Relaxed surfaces of N5Ti5O3ZrBa (I4/mmm)

Miller indices refer to the conventional cell with roughly a = 4.2 Å, c = 39.1 Å. A slab's termination, or an adsorbate's site, needn't be the most stable one. Unless it was free, the lattice is the bulk crystal's, which may come from another functional.

A (001) slab with Ba2Zr2O6 beyond the crystal's formula (4 Ba, 10 N, 12 O, 10 Ti and 4 Zr atoms), relaxed in r2SCAN:
40
Lattice="4.2202 0 0 0 4.2202 0 0 0 42.0296" pbc="T T F"
O 2.11 0 7.986
O 0 2.11 7.986
Zr 0 0 8.052
Ba 2.11 2.11 9.766
O 0 0 10.016
O 2.11 2.11 12.462
Ba 0 0 12.691
Zr 2.11 2.11 14.523
O 2.11 0 14.601
O 0 2.11 14.601
N 2.11 2.11 16.734
N 0 0 16.837
Ti 2.11 0 16.8
Ti 0 2.11 16.8
Ti 2.11 2.11 18.823
Ti 0 0 18.944
N 2.11 0 18.891
N 0 2.11 18.891
N 0 0 21.015
Ti 2.11 0 21.015
Ti 0 2.11 21.015
N 2.11 2.11 21.015
Ti 0 0 23.086
N 2.11 0 23.138
N 0 2.11 23.138
Ti 2.11 2.11 23.207
N 0 0 25.192
Ti 2.11 0 25.23
Ti 0 2.11 25.23
N 2.11 2.11 25.296
O 2.11 0 27.429
O 0 2.11 27.429
Zr 2.11 2.11 27.506
Ba 0 0 29.339
O 2.11 2.11 29.567
O 0 0 32.014
Ba 2.11 2.11 32.264
Zr 0 0 33.978
O 2.11 0 34.044
O 0 2.11 34.044

A (001) slab (2 Ba, 10 N, 6 O, 10 Ti and 2 Zr atoms), relaxed in r2SCAN:
30
Lattice="4.2202 0 0 0 4.2202 0 0 0 32.9103" pbc="T T F"
O 0 0 7.928
Ba 2.11 2.11 8.155
Zr 0 0 9.95
O 2.11 0 10.03
O 0 2.11 10.03
N 0 0 12.176
Ti 2.11 0 12.249
Ti 0 2.11 12.249
N 2.11 2.11 12.273
Ti 0 0 14.269
N 2.11 0 14.334
N 0 2.11 14.334
Ti 2.11 2.11 14.382
N 0 0 16.455
Ti 2.11 0 16.455
Ti 0 2.11 16.455
N 2.11 2.11 16.455
Ti 2.11 2.11 18.529
Ti 0 0 18.641
N 2.11 0 18.577
N 0 2.11 18.577
N 2.11 2.11 20.638
N 0 0 20.735
Ti 2.11 0 20.662
Ti 0 2.11 20.662
O 2.11 0 22.881
O 0 2.11 22.881
Zr 0 0 22.96
Ba 2.11 2.11 24.755
O 0 0 24.983

A (001) slab with Ba2 beyond the crystal's formula (4 Ba, 10 N, 6 O, 10 Ti and 2 Zr atoms), relaxed in r2SCAN:
32
Lattice="4.2202 0 0 0 4.2202 0 0 0 38.1986" pbc="T T F"
Ba 0 0 8.016
O 0 0 10.513
Ba 2.11 2.11 10.883
Zr 0 0 12.655
O 2.11 0 12.672
O 0 2.11 12.672
N 0 0 14.832
Ti 2.11 0 14.893
Ti 0 2.11 14.893
N 2.11 2.11 14.918
Ti 0 0 16.908
N 2.11 0 16.979
N 0 2.11 16.979
Ti 2.11 2.11 17.032
N 0 0 19.099
Ti 2.11 0 19.099
Ti 0 2.11 19.099
N 2.11 2.11 19.099
N 2.11 0 21.219
N 0 2.11 21.219
Ti 2.11 2.11 21.167
Ti 0 0 21.29
Ti 2.11 0 23.305
Ti 0 2.11 23.305
N 2.11 2.11 23.28
N 0 0 23.366
Zr 0 0 25.543
O 2.11 0 25.526
O 0 2.11 25.526
Ba 2.11 2.11 27.315
O 0 0 27.685
Ba 0 0 30.183
